Relaxed structures: Fddd TiGe2(010) on P-3m1 BaMg2P2(0001)

3 cells of TiGe2(010) on 4 of BaMg2P2(0001), with [301] along [11-20]; the film is strained by +0.1% and −0.4% in the plane and +0.4% along its normal. The learned potential PET-MAD placed the film on the substrate, for up to three pairs of terminations. DFT then relaxed up to 6 Å on each side of the interface, with the rest of the substrate held and the rest of the film rigid, and the same atoms of each slab alone.

The interface (12 Ba, 36 Ge, 24 Mg, 24 P and 18 Ti atoms), relaxed in r2SCAN+rVV10:
114
Lattice="8.7 0 0 -4.35 7.5345 0 0 0 48" pbc="T T F"
Mg 2.169 1.257 6.718
Mg 6.519 1.257 6.718
Mg -0.006 5.025 6.718
Mg 4.344 5.025 6.718
P -0.004 2.511 7.269
P 4.346 2.511 7.269
P -2.179 6.279 7.269
P 2.171 6.279 7.269
Ba 0.001 0.003 9.45
Ba 4.351 0.003 9.45
Ba -2.174 3.77 9.45
Ba 2.176 3.77 9.45
P 2.175 1.256 11.536
P 6.525 1.256 11.536
P 0 5.023 11.536
P 4.35 5.023 11.536
Mg 0 2.511 12.294
Mg 4.35 2.511 12.294
Mg -2.175 6.279 12.294
Mg 2.175 6.279 12.294
Mg 2.175 1.256 14.152
Mg 6.525 1.256 14.152
Mg 0 5.023 14.152
Mg 4.35 5.023 14.152
P 0 2.511 14.911
P 4.35 2.511 14.911
P -2.175 6.279 14.911
P 2.175 6.279 14.911
Ba 0 0 17.012
Ba 4.35 0 17.012
Ba -2.175 3.767 17.012
Ba 2.175 3.767 17.012
P 2.175 1.256 19.114
P 6.525 1.256 19.114
P 0 5.023 19.114
P 4.35 5.023 19.114
Mg 0 2.511 19.873
Mg 4.35 2.511 19.873
Mg -2.175 6.279 19.873
Mg 2.175 6.279 19.873
Mg 2.175 1.256 21.73
Mg 6.525 1.256 21.73
Mg 0 5.023 21.73
Mg 4.35 5.023 21.73
P 0 2.511 22.489
P 4.35 2.511 22.489
P -2.175 6.279 22.489
P 2.175 6.279 22.489
Ba 8.66 0.009 24.51
Ba -2.15 3.732 24.627
Ba 2.152 3.779 24.561
Ba 0.023 7.521 24.61
P 2.151 1.22 26.355
P 4.38 5.027 26.371
P 6.423 1.29 26.954
Mg 4.206 2.551 27.232
Mg -2.737 6.589 27.576
Mg 0.113 2.131 27.665
P 0.641 4.616 27.653
Mg 2.572 6.333 27.695
Ge -0.63 5.692 29.242
Ge 8.485 0.223 29.57
Ge 3.905 2.946 29.746
Ti 6.217 1.549 29.854
Ti 1.645 4.153 30.053
Ge 6.232 4.08 30.462
Ti -2.531 6.613 30.48
Ge 1.732 1.647 30.674
Ge 1.846 6.63 30.67
Ge 4.008 0.418 31.311
Ge -0.425 2.837 31.41
Ge 3.986 5.319 31.407
Ti -0.415 5.38 32.112
Ti 8.306 0.335 32.274
Ti 3.937 2.852 32.355
Ge 6.135 1.598 32.843
Ge 1.741 4.135 32.89
Ge -2.554 6.62 33.072
Ge 1.772 1.624 33.633
Ge 6.119 4.088 33.642
Ge 1.765 6.631 33.633
Ti 3.949 0.371 34.292
Ti -0.405 2.864 34.295
Ti 3.952 5.368 34.286
Ge 8.294 0.353 35.08
Ge 3.944 2.864 35.08
Ge -0.406 5.375 35.08
Ge 6.12 1.607 35.819
Ge 1.77 4.119 35.819
Ge -2.58 6.63 35.819
Ti 1.768 1.61 36.55
Ti 6.118 4.121 36.55
Ti 1.768 6.633 36.55
Ge 3.944 0.356 37.269
Ge -0.406 2.867 37.269
Ge 3.944 5.379 37.269
Ge 8.294 0.357 37.919
Ge 3.944 2.868 37.919
Ge -0.406 5.38 37.919
Ti 6.118 1.612 38.591
Ti 1.768 4.123 38.591
Ti -2.582 6.635 38.591
Ge 1.767 1.611 39.536
Ge 6.117 4.123 39.536
Ge 1.767 6.634 39.536
Ge 3.94 0.349 40.155
Ge -0.41 2.86 40.155
Ge 3.94 5.372 40.155
Ti 8.301 0.347 40.645
Ti 3.951 2.859 40.645
Ti -0.399 5.37 40.645
Ge 6.119 1.586 41.365
Ge 1.769 4.097 41.365
Ge -2.581 6.609 41.365

The strained slab of Fddd TiGe2(010) alone (36 Ge and 18 Ti atoms), relaxed in r2SCAN+rVV10:
54
Lattice="8.7 0 0 -4.35 7.5345 0 0 0 25.6" pbc="T T F"
Ge 8.285 0.201 6.822
Ge 3.934 2.709 6.821
Ge -0.416 5.221 6.822
Ti 6.156 1.571 7.559
Ti 1.806 4.082 7.56
Ti -2.544 6.594 7.56
Ge 1.707 1.571 7.965
Ge 6.055 4.082 7.963
Ge 1.707 6.594 7.962
Ge 3.931 0.371 8.681
Ge -0.42 2.883 8.679
Ge 3.93 5.395 8.682
Ti 8.312 0.355 9.637
Ti 3.962 2.866 9.637
Ti -0.388 5.378 9.637
Ge 6.128 1.593 10.289
Ge 1.778 4.104 10.289
Ge -2.572 6.615 10.289
Ge 1.776 1.597 10.974
Ge 6.126 4.108 10.975
Ge 1.776 6.62 10.975
Ti 3.951 0.344 11.621
Ti -0.399 2.856 11.621
Ti 3.951 5.367 11.621
Ge 8.301 0.345 12.434
Ge 3.951 2.856 12.434
Ge -0.399 5.368 12.434
Ge 6.127 1.6 13.172
Ge 1.776 4.111 13.172
Ge -2.574 6.623 13.172
Ti 1.774 1.602 13.903
Ti 6.124 4.113 13.903
Ti 1.774 6.625 13.903
Ge 3.951 0.348 14.622
Ge -0.399 2.86 14.622
Ge 3.951 5.371 14.622
Ge 8.3 0.349 15.273
Ge 3.95 2.861 15.273
Ge -0.4 5.372 15.273
Ti 6.125 1.604 15.945
Ti 1.775 4.116 15.945
Ti -2.575 6.627 15.945
Ge 1.774 1.603 16.889
Ge 6.124 4.115 16.889
Ge 1.773 6.626 16.889
Ge 3.946 0.341 17.508
Ge -0.404 2.853 17.508
Ge 3.946 5.364 17.508
Ti 8.307 0.34 17.998
Ti 3.957 2.851 17.998
Ti -0.393 5.363 17.998
Ge 6.125 1.578 18.718
Ge 1.775 4.089 18.718
Ge -2.575 6.601 18.718
